Relaxed crystal structures

Rb3CuTe2 (R-3c), relaxed in r2SCAN+rVV10:
{"group": "R-3c", "cell": {"a": 9.825, "c": 19.103}, "sites": [["Rb", "18e", 0.288, 0, 0.25], ["Cu", "6b", 0, 0, 0], ["Te", "12c", 0, 0, 0.1267]]}

CdGaSbTe (Pmn21), relaxed in r2SCAN+rVV10:
{"group": "Pmn2_1", "cell": {"a": 4.398, "b": 8.972, "c": 6.346}, "sites": [["Cd", "2a", 0, 0.1433, 0], ["Ga", "2a", 0, 0.61, -0.0073], ["Sb", "2a", 0, 0.3847, 0.7267], ["Te", "2a", 0, 0.8667, 0.7792]]}

KPrTe2 (R-3m), relaxed in r2SCAN+rVV10:
{"group": "R-3m", "cell": {"a": 4.615, "c": 24.342}, "sites": [["K", "3a", 0, 0, 0], ["Pr", "3b", 0, 0, 0.5], ["Te", "6c", 0, 0, 0.2401]]}
